Relaxed structures from a DFT study of C on Si's site next to interstitial H in SiC (P63mc); 4H polytype

They can include metastable forms, forms that only their symmetry keeps from distorting, and reference structures, such as a clean host or a free molecule. Many lattices were held, and may come from another functional. Learned potentials proposed many of the starting structures, and made any amorphous part.

A supercell with the defect (49 C, 1 H and 47 Si atoms, charge -1), relaxed in r2SCAN:
97
Lattice="9.2337 5.3311 0 -9.2337 5.3311 0 0 5.3311 10.0772" pbc="T T T"
Si 1.536 2.671 0.005
Si -6.151 5.335 0.002
Si -0.006 5.332 0.004
Si 3.075 5.348 0.017
Si 9.227 5.332 0.004
Si 1.54 8.002 0.016
Si 4.622 7.995 0.015
C 6.158 5.294 1.844
C -1.515 2.675 1.853
C 1.551 2.667 1.893
C -6.144 5.319 1.904
C -3.097 5.315 1.908
C 0.003 5.327 1.893
C 3.083 5.352 1.92
C -4.613 7.992 1.885
C -1.538 7.982 1.882
C 1.554 7.996 1.912
C 4.651 7.974 1.905
C -0.003 10.662 1.894
Si 0.006 1.781 2.529
Si -1.54 4.43 2.519
Si 1.551 4.448 2.529
Si 4.628 4.443 2.519
Si -6.144 7.101 2.525
Si -3.079 7.092 2.522
Si 0.008 7.101 2.524
Si 6.23 7.06 2.518
Si -1.541 9.762 2.525
Si 1.537 9.777 2.531
Si -4.622 4.388 2.578
Si 3.122 7.139 2.582
C 6.488 6.913 4.269
C -1.532 4.421 4.413
C 1.578 4.474 4.42
C -6.127 7.108 4.417
C -3.087 7.056 4.416
C 0.014 7.082 4.418
C -1.509 9.69 4.417
C -4.595 9.774 4.413
C 1.526 9.781 4.424
C 0.086 12.453 4.418
C 3.138 7.241 4.518
C 4.528 9.654 4.516
H 5.19 7.668 4.812
Si -3.108 5.259 5.045
Si 0.009 5.319 5.037
Si 3.126 5.391 5.048
Si -1.532 7.944 5.039
Si -7.645 8.016 5.041
Si -4.602 7.993 5.036
Si 7.741 7.952 5
Si -3.019 10.641 5.002
Si -0.005 10.665 5.03
Si 1.523 8.011 5.057
Si 3.056 10.669 5.057
C 4.29 8.184 5.182
C 4.514 8.054 6.795
C -0.006 5.331 6.927
C -4.623 8.001 6.926
C -1.553 7.991 6.929
C 1.509 8.007 6.942
C -6.164 10.668 6.93
C -3.086 10.669 6.907
C -0.013 10.671 6.926
C 3.05 10.685 6.942
C 6.144 10.663 6.925
C -1.547 13.325 6.906
C 1.539 13.342 6.933
Si 6.116 8.873 7.486
Si -4.631 11.589 7.495
Si -1.557 11.556 7.547
Si -1.549 6.215 7.554
Si 1.529 6.228 7.56
Si -6.157 8.895 7.563
Si -3.09 8.896 7.55
Si -0.02 8.894 7.557
Si 3.041 8.911 7.565
Si 1.521 11.569 7.565
Si 4.602 11.557 7.557
Si -0.014 14.218 7.554
C -1.544 6.218 9.446
C -3.084 8.889 9.448
C -0.001 8.892 9.446
C 6.137 8.868 9.402
C -4.624 11.571 9.421
C 1.536 6.222 9.46
C -6.153 8.888 9.462
C 3.069 8.902 9.464
C -1.548 11.545 9.452
C 1.53 11.561 9.464
C 4.612 11.555 9.452
C -0.005 14.217 9.456
Si -1.536 8.003 10.064
Si 4.611 8.002 10.068
Si 6.149 10.643 10.05
Si -3.094 10.662 10.076
Si -1.551 13.322 10.064

A supercell with the defect (49 C, 1 H and 47 Si atoms, charge -1), relaxed in HSE06:
97
Lattice="9.2337 5.3311 0 -9.2337 5.3311 0 0 5.3311 10.0772" pbc="T T T"
Si 1.536 2.672 0.004
Si -6.151 5.335 0.002
Si -0.006 5.332 0.003
Si 3.074 5.349 0.018
Si 9.227 5.333 0.004
Si 1.54 8.002 0.016
Si 4.622 7.995 0.015
C 6.157 5.293 1.843
C -1.514 2.676 1.852
C 1.551 2.667 1.894
C -6.144 5.319 1.905
C -3.098 5.315 1.909
C 0.003 5.327 1.893
C 3.083 5.353 1.921
C -4.613 7.992 1.886
C -1.539 7.983 1.882
C 1.554 7.996 1.913
C 4.652 7.974 1.905
C -0.004 10.662 1.895
Si 0.004 1.781 2.53
Si -1.54 4.43 2.519
Si 1.551 4.448 2.529
Si 4.628 4.444 2.52
Si -6.144 7.102 2.525
Si -3.079 7.092 2.522
Si 0.008 7.101 2.524
Si 6.232 7.059 2.515
Si -1.542 9.764 2.526
Si 1.536 9.777 2.532
Si -4.623 4.387 2.58
Si 3.122 7.14 2.584
C 6.5 6.905 4.262
C -1.532 4.42 4.413
C 1.579 4.475 4.421
C -6.125 7.107 4.418
C -3.087 7.054 4.416
C 0.015 7.08 4.418
C -1.508 9.685 4.418
C -4.595 9.774 4.414
C 1.526 9.781 4.424
C 0.091 12.454 4.419
C 3.142 7.247 4.522
C 4.526 9.647 4.52
H 5.185 7.669 4.813
Si -3.11 5.257 5.045
Si 0.009 5.318 5.037
Si 3.126 5.394 5.048
Si -1.531 7.94 5.039
Si -7.642 8.017 5.041
Si -4.601 7.994 5.036
Si 7.744 7.95 4.999
Si -3.016 10.639 5.001
Si -0.006 10.666 5.029
Si 1.523 8.012 5.057
Si 3.055 10.669 5.057
C 4.29 8.184 5.182
C 4.512 8.055 6.787
C -0.006 5.331 6.928
C -4.623 8.002 6.927
C -1.553 7.991 6.93
C 1.508 8.008 6.943
C -6.164 10.669 6.931
C -3.086 10.67 6.907
C -0.014 10.672 6.926
C 3.049 10.686 6.943
C 6.144 10.663 6.926
C -1.548 13.325 6.906
C 1.538 13.343 6.934
Si 6.114 8.872 7.484
Si -4.632 11.591 7.493
Si -1.557 11.557 7.547
Si -1.549 6.215 7.554
Si 1.529 6.228 7.56
Si -6.157 8.895 7.564
Si -3.09 8.897 7.55
Si -0.021 8.895 7.556
Si 3.041 8.911 7.565
Si 1.52 11.57 7.566
Si 4.602 11.557 7.557
Si -0.015 14.218 7.554
C -1.545 6.218 9.445
C -3.084 8.89 9.447
C -0.001 8.893 9.446
C 6.137 8.868 9.4
C -4.624 11.572 9.42
C 1.535 6.222 9.46
C -6.153 8.888 9.462
C 3.069 8.902 9.464
C -1.549 11.546 9.452
C 1.53 11.562 9.464
C 4.612 11.555 9.451
C -0.005 14.217 9.457
Si 6.149 10.642 10.048
Si -1.536 8.003 10.063
Si 4.611 8.002 10.069
Si -3.094 10.663 10.076
Si -1.552 13.323 10.063

A supercell with the defect (49 C, 1 H and 47 Si atoms, charge -1), relaxed in PBEsol:
97
Lattice="9.2337 5.3311 0 -9.2337 5.3311 0 0 5.3311 10.0772" pbc="T T T"
Si 1.536 2.671 0.005
Si -6.15 5.335 0.002
Si -3.096 5.332 -0.001
Si -0.007 5.332 0.004
Si 3.074 5.349 0.018
Si 9.227 5.333 0.004
Si 1.541 8.003 0.017
Si 4.62 7.995 0.014
C 6.156 5.295 1.845
C -1.517 2.676 1.855
C 1.55 2.666 1.895
C -6.142 5.318 1.905
C -3.1 5.316 1.909
C 0.002 5.327 1.894
C 3.081 5.354 1.922
C -4.614 7.993 1.886
C -1.539 7.984 1.883
C 1.556 7.995 1.914
C 4.652 7.974 1.903
C -0.004 10.663 1.895
Si 0.003 1.781 2.529
Si -1.541 4.431 2.519
Si 1.55 4.449 2.529
Si 4.626 4.444 2.52
Si -6.145 7.1 2.525
Si -3.08 7.093 2.522
Si 0.009 7.102 2.524
Si 6.226 7.062 2.511
Si -1.542 9.765 2.526
Si 1.537 9.777 2.531
Si -4.621 4.387 2.583
Si 3.123 7.138 2.587
C 6.467 6.924 4.278
C -1.53 4.423 4.414
C 1.581 4.477 4.42
C -6.126 7.105 4.417
C -3.087 7.052 4.416
C 0.017 7.083 4.417
C -1.511 9.692 4.418
C -4.596 9.771 4.414
C 1.527 9.78 4.423
C 0.084 12.454 4.418
C 3.158 7.249 4.524
C 4.532 9.634 4.521
H 5.215 7.652 4.801
Si -3.11 5.255 5.043
Si 0.012 5.32 5.038
Si 3.128 5.396 5.047
Si -1.532 7.941 5.039
Si -7.642 8.018 5.041
Si -4.601 7.991 5.037
Si 7.744 7.958 5.005
Si -3.023 10.635 5.007
Si -0.006 10.666 5.03
Si 1.528 8.01 5.057
Si 3.059 10.666 5.057
C 4.285 8.188 5.184
C 4.515 8.053 6.774
C -0.006 5.332 6.928
C -4.623 8.001 6.926
C -1.553 7.991 6.929
C 1.51 8.007 6.943
C -6.164 10.669 6.93
C -3.087 10.668 6.908
C -0.013 10.671 6.926
C 3.05 10.684 6.943
C 6.143 10.662 6.925
C -1.547 13.326 6.907
C 1.538 13.343 6.933
Si 6.113 8.87 7.483
Si -4.631 11.594 7.493
Si -1.557 11.556 7.548
Si -1.55 6.215 7.554
Si 1.529 6.228 7.56
Si -6.157 8.896 7.563
Si -3.09 8.896 7.551
Si -0.02 8.894 7.556
Si 3.044 8.91 7.564
Si 1.52 11.569 7.566
Si 4.602 11.557 7.557
Si -0.013 14.219 7.555
C -1.545 6.219 9.446
C -3.085 8.89 9.447
C -0.001 8.893 9.446
C 6.136 8.867 9.399
C -4.625 11.573 9.418
C 1.536 6.222 9.461
C -6.153 8.888 9.461
C 3.069 8.903 9.464
C -1.549 11.545 9.453
C 1.529 11.562 9.464
C 4.611 11.555 9.451
C -0.005 14.217 9.457
Si 6.148 10.642 10.048
Si -1.537 8.004 10.062
Si 4.61 8.003 10.07
Si -1.552 13.323 10.064

A supercell with the defect (49 C, 1 H and 47 Si atoms, charge -1), relaxed in RPBE:
97
Lattice="9.2337 5.3311 0 -9.2337 5.3311 0 0 5.3311 10.0772" pbc="T T T"
Si 1.536 2.671 0.005
Si -6.15 5.335 0.002
Si -3.095 5.332 0
Si -0.007 5.332 0.004
Si 3.074 5.349 0.018
Si 9.227 5.333 0.004
Si 1.541 8.003 0.017
Si 4.621 7.995 0.015
C 6.156 5.294 1.843
C -1.516 2.677 1.852
C 1.55 2.666 1.895
C -6.143 5.318 1.905
C -3.1 5.316 1.909
C 0.002 5.327 1.894
C 3.081 5.354 1.921
C -4.614 7.993 1.886
C -1.539 7.984 1.883
C 1.555 7.996 1.914
C 4.652 7.974 1.904
C -0.004 10.663 1.895
Si 0.002 1.781 2.53
Si -1.541 4.431 2.519
Si 1.55 4.448 2.529
Si 4.626 4.444 2.52
Si -6.145 7.101 2.525
Si -3.079 7.093 2.522
Si 0.008 7.102 2.524
Si 6.229 7.06 2.511
Si -1.543 9.766 2.527
Si 1.537 9.777 2.531
Si -4.622 4.388 2.581
Si 3.121 7.138 2.585
C 6.483 6.915 4.27
C -1.532 4.422 4.413
C 1.58 4.475 4.42
C -6.125 7.106 4.417
C -3.086 7.053 4.416
C 0.017 7.081 4.417
C -1.51 9.688 4.418
C -4.596 9.773 4.414
C 1.526 9.781 4.423
C 0.088 12.455 4.419
C 3.15 7.244 4.521
C 4.532 9.642 4.518
H 5.205 7.659 4.806
Si -3.11 5.257 5.043
Si 0.011 5.319 5.037
Si 3.126 5.394 5.047
Si -1.531 7.939 5.039
Si -7.641 8.018 5.042
Si -4.601 7.992 5.036
Si 7.745 7.956 5.003
Si -3.021 10.635 5.005
Si -0.007 10.667 5.03
Si 1.526 8.01 5.056
Si 3.058 10.668 5.056
C 4.294 8.182 5.181
C 4.516 8.053 6.784
C -0.006 5.331 6.928
C -4.623 8.001 6.926
C -1.554 7.991 6.93
C 1.51 8.007 6.943
C -6.164 10.669 6.93
C -3.088 10.669 6.908
C -0.014 10.672 6.926
C 3.05 10.685 6.943
C 6.143 10.663 6.925
C -1.548 13.326 6.907
C 1.538 13.343 6.934
Si 6.113 8.871 7.486
Si -4.631 11.593 7.495
Si -1.558 11.557 7.548
Si -1.55 6.215 7.554
Si 1.529 6.228 7.561
Si -6.157 8.896 7.564
Si -3.091 8.897 7.551
Si -0.021 8.895 7.556
Si 3.043 8.91 7.565
Si 1.52 11.57 7.566
Si 4.602 11.557 7.557
Si -0.014 14.219 7.555
C -1.545 6.219 9.446
C -3.085 8.89 9.447
C 0 8.893 9.445
C 6.137 8.867 9.399
C -4.625 11.572 9.419
C 1.536 6.222 9.46
C -6.153 8.888 9.462
C 3.069 8.902 9.464
C -1.549 11.545 9.453
C 1.529 11.562 9.464
C 4.611 11.555 9.451
C -0.005 14.217 9.457
Si 6.148 10.642 10.047
Si -1.537 8.004 10.061
Si 4.61 8.003 10.07
Si -1.552 13.323 10.064
